Relaxed structures: R-3m PdCoO2(0001) on Im-3m Li(111)

3 cells of PdCoO2(0001) on 1 of Li(111), with [1-100] along [10-1]; the film is strained by +0.7% and +0.7% in the plane and +0.0% along its normal. The learned potential PET-MAD placed the film on the substrate, for up to three pairs of terminations. DFT then relaxed up to 6 Å on each side of the interface, with the rest of the substrate held and the rest of the film rigid, and the same atoms of each slab alone.

The interface (6 Co, 12 Li, 12 O and 6 Pd atoms), relaxed in r2SCAN+rVV10:
36
Lattice="4.9128 0 0 -2.4564 4.2546 0 0 0 34.56" pbc="T T F"
Li 2.465 1.431 6.744
Li 0.008 2.849 8.084
Li 0.005 0.006 8.742
Li 2.463 1.425 9.77
Li 0.006 2.839 10.901
Li 0 0 11.775
Li 2.474 1.433 13.176
Li 0.021 2.855 13.942
Li 0.028 0.02 14.46
Li 3.263 0.044 16.895
Li 0.871 1.48 16.896
Li -1.6 2.836 16.899
O 0.025 0.034 17.919
O 2.482 1.452 17.941
O 0.026 2.87 17.938
Co 1.662 0.034 19.011
Co -0.792 1.451 19.011
Co 1.664 2.872 19.011
O 3.301 0.035 19.944
O 0.845 1.453 19.944
O -1.611 2.871 19.944
Pd 3.301 0.035 21.955
Pd 0.844 1.453 21.955
Pd -1.612 2.871 21.955
O 3.301 0.033 23.943
O 0.844 1.452 23.943
O -1.612 2.87 23.943
Co 0.025 0.034 24.89
Co 2.481 1.452 24.89
Co 0.025 2.87 24.89
O 1.662 0.034 25.821
O -0.794 1.452 25.821
O 1.662 2.87 25.821
Pd 1.674 0.045 27.881
Pd -0.783 1.463 27.881
Pd 1.674 2.881 27.881

The slab of Im-3m Li(111) alone (12 Li atoms), relaxed in r2SCAN+rVV10:
12
Lattice="4.9128 0 0 -2.4564 4.2546 0 0 0 25.6" pbc="T T F"
Li 2.465 1.431 7.246
Li 0.008 2.849 8.586
Li 0.005 0.006 9.244
Li 2.463 1.425 10.272
Li 0.006 2.839 11.403
Li 0 0 12.276
Li 2.465 1.412 13.367
Li 0.015 2.824 14.279
Li -2.438 4.237 15.352
Li 2.48 1.394 16.462
Li 0.025 2.811 17.157
Li -2.43 4.23 18.398

The strained slab of R-3m PdCoO2(0001) alone (6 Co, 12 O and 6 Pd atoms), relaxed in r2SCAN+rVV10:
24
Lattice="4.9128 0 0 -2.4564 4.2546 0 0 0 23.04" pbc="T T F"
O 0.032 0.033 6.622
O 2.488 1.451 6.622
O 0.032 2.869 6.622
Co 1.67 0.033 7.498
Co -0.787 1.451 7.498
Co 1.67 2.869 7.498
O 3.307 0.033 8.476
O 0.851 1.451 8.476
O -1.606 2.869 8.476
Pd 3.306 0.031 10.454
Pd 0.85 1.45 10.454
Pd -1.606 2.868 10.454
O 3.305 0.03 12.452
O 0.849 1.448 12.452
O -1.607 2.867 12.452
Co 0.03 0.03 13.399
Co 2.486 1.449 13.399
Co 0.03 2.867 13.399
O 1.667 0.031 14.33
O -0.789 1.449 14.33
O 1.667 2.867 14.33
Pd 1.679 0.042 16.39
Pd -0.778 1.46 16.39
Pd 1.679 2.878 16.39
